Relaxed structures from a DFT study of an O vacancy holding one H in amorphous InGaZnO4

They can include metastable forms and reference structures, such as a clean host or a free molecule. Learned potentials proposed many of the starting structures, and made any amorphous part.

A periodic cell (Ga24HIn24O95Zn24, charge +1), relaxed in HSE06:
168
Lattice="12.9342 0 0 0 12.9342 0 0 0 12.9342" pbc="T T T"
O 1.096 1.396 0.026
O 8.368 10.771 0.042
O 11.609 8.477 0.073
O 0.45 11.241 0.094
O 12.016 3.205 0.238
O 1.966 4.411 0.225
In 7.791 8.763 0.246
In 10.259 11.791 0.249
O 5.433 11.311 0.48
In 10.185 4.033 0.708
O 8.277 5.187 0.824
Zn 3.818 3.777 0.87
O 10.899 6.026 0.936
O 1.019 6.963 0.95
O 8.763 2.419 1.039
Zn 7.107 3.582 1.096
O 2.696 9.523 1.087
O 10.913 0.334 1.504
O 4.58 7.477 1.537
Ga 1.605 10.949 1.529
Zn 7.158 11.371 1.497
Zn 2.147 1.348 1.615
In 4.697 9.702 1.559
Zn 12.076 1.926 1.681
O 2.751 12.409 1.729
O 9.131 8.088 1.79
Ga 10.857 8.788 1.752
Zn 12.5 6.266 2.028
O 6.707 9.45 1.987
In 2.524 7.624 2.088
O 10.62 10.583 2.106
Ga 8.851 6.304 2.182
O 5.642 3.928 2.302
O 3.089 2.795 2.549
O 10.672 3.013 2.741
O 0.446 0.982 2.789
In 9.354 1.257 2.816
Zn 12.047 12.247 2.841
In 5.261 5.893 2.898
O 8.135 12.141 2.931
O 0.511 10.87 2.996
O 11.874 7.955 3.069
O 5.327 0.512 3.211
O 3.092 5.886 3.211
O 7.232 6.549 3.191
Ga 3.758 12.522 3.223
Zn 4.987 2.449 3.343
O 0.04 4.868 3.259
O 4.331 10.736 3.455
In 1.92 4.145 3.632
Zn 7.377 8.528 3.584
O 9.698 5.839 3.77
O 2.477 8.816 3.778
H 5.226 10.782 3.837
O 10.564 12.919 4.147
In 9.72 10.953 4.176
O 7.818 1.444 4.283
In 11.254 4.293 4.286
In 0.434 9.201 4.292
Ga 6.828 12.775 4.253
Ga 0.984 1.036 4.519
O 2.779 0.347 4.616
O 8.968 9.012 4.617
In 10.605 7.607 4.827
Zn 7.784 5.617 4.937
O 1.126 2.77 5.017
O 5.401 5.86 5.021
O 5.992 8.854 4.956
Zn 2.604 6.644 5.08
O 0.786 7.288 5.207
O 11.565 9.721 5.172
O 5.095 2.811 5.307
Ga 3.364 9.416 5.301
O 12.864 0.125 5.691
O 2.79 4.721 5.709
Ga 6.349 10.573 5.722
O 11.071 2.904 5.862
Ga 4.62 4.496 5.944
O 11.22 5.809 5.859
O 6.025 0.265 6.037
O 8.133 4.034 5.977
In 4.103 0.96 6.139
O 3.707 7.804 6.104
O 1.673 10.023 6.083
In 10.83 0.69 6.168
In 7.152 2.151 6.179
Ga 5.557 7.502 6.181
O 4.447 10.601 6.228
O 9.963 11.507 6.383
O 7.379 6.804 6.453
Zn 1.022 11.868 6.608
In 0.004 6.371 6.813
In 1.576 3.353 6.934
Ga 9.689 3.591 6.877
Zn 8.396 8.413 6.89
O 10.414 8.173 6.985
Ga 11.068 10.005 6.974
O 9.076 1.775 7.124
O 7.306 10.023 7.273
O 2.764 12.537 7.384
O 3.407 2.377 7.578
O 5.337 4.688 7.646
Ga 1.183 9.398 7.803
Zn 8.656 11.325 7.823
O 12.701 10.7 7.856
Ga 3.737 11.046 7.889
O 0.749 4.888 7.966
O 0.745 1.813 8.054
O 5.572 7.755 8.138
O 6.188 1.905 8.176
O 0.406 7.839 8.195
Zn 10.156 6.642 8.341
O 9.907 4.709 8.37
O 11.038 0.503 8.484
Ga 4.896 3.127 8.505
In 6.855 6.121 8.487
Zn 2.297 0.942 8.724
O 8.469 7.526 8.821
O 2.66 9.836 8.796
O 10.194 10.288 8.762
O 5.228 11.379 8.839
Zn 6.138 0.13 8.863
Zn 9.158 1.217 9.001
O 8.029 12.578 9.111
In 6.107 9.446 9.169
Ga 12.367 1.589 9.286
In 11.598 11.635 9.549
Zn 0.429 4.478 9.807
O 11.83 3.212 9.91
Ga 10.137 3.952 10.087
Zn 0.042 7.538 10.062
In 9.481 8.82 10.144
O 4.433 3.367 10.221
O 11.051 7.345 10.211
O 0.035 0.079 10.27
O 9.036 2.55 10.322
O 7.053 5.228 10.297
O 2.971 0.741 10.446
O 7.711 9.887 10.393
O 1.462 3.134 10.782
O 0.748 9.149 10.904
In 2.818 9.237 10.958
O 4.886 9.579 10.953
Ga 3.127 2.445 11.104
O 0.477 5.956 11.073
In 7.873 11.798 11.102
O 5.928 12.703 11.135
Zn 5.853 4.146 11.311
O 11.101 10.755 11.435
O 10.012 5.037 11.567
O 2.946 11.232 11.675
Ga 4.775 11.32 11.662
In 1.507 12.719 11.72
O 9.277 0.127 11.831
Zn 7.958 6.042 11.793
O 3.144 7.259 11.884
O 9.117 7.702 11.923
Zn 8.54 1.894 12.067
Ga 10.764 6.785 12.107
Zn 5.456 1.265 12.23
Ga 12.551 9.815 12.171
O 6.712 2.668 12.308
O 6.495 7.418 12.329
Ga 1.713 6.095 12.404
Ga 0.738 3.163 12.482
Ga 4.817 6.851 12.646
O 3.84 2.079 12.773
O 4.888 5.049 12.778
